Relaxed surfaces of TaMg3Ir4 (Im-3m)

Miller indices refer to the conventional cell with roughly a = 6.2 Å. A slab's termination, or an adsorbate's site, needn't be the most stable one. Unless it was free, the lattice is the bulk crystal's, which may come from another functional.

A (100) slab (16 Ir, 12 Mg and 4 Ta atoms), relaxed in r2SCAN:
32
Lattice="6.2073 0 0 0 6.2073 0 0 0 27.3145" pbc="T T F"
Ir 1.488 1.416 7.642
Ir 4.72 1.416 7.642
Mg 3.104 3.121 8.925
Mg 0 3.187 8.903
Mg 3.104 6.11 8.967
Ta 0 0.092 9.067
Ir 1.577 1.591 10.549
Ir 4.63 1.591 10.549
Ir 1.539 4.655 10.537
Ir 4.668 4.655 10.537
Mg 0 0.012 12.106
Mg 3.104 0.008 12.094
Mg 0 3.118 12.106
Ta 3.104 3.148 12.104
Ir 1.551 1.562 13.636
Ir 4.656 1.562 13.636
Ir 1.552 4.665 13.678
Ir 4.655 4.665 13.678
Ta 0 0.045 15.21
Mg 3.104 0.015 15.209
Mg 0 3.112 15.22
Mg 3.104 3.115 15.209
Ir 1.565 1.551 16.777
Ir 4.643 1.551 16.777
Ir 1.527 4.694 16.765
Ir 4.68 4.694 16.765
Ta 3.104 3.196 18.247
Mg 0 3.006 18.347
Mg 0 0.017 18.389
Mg 3.104 0.084 18.412
Ir 1.616 4.52 19.673
Ir 4.591 4.52 19.673
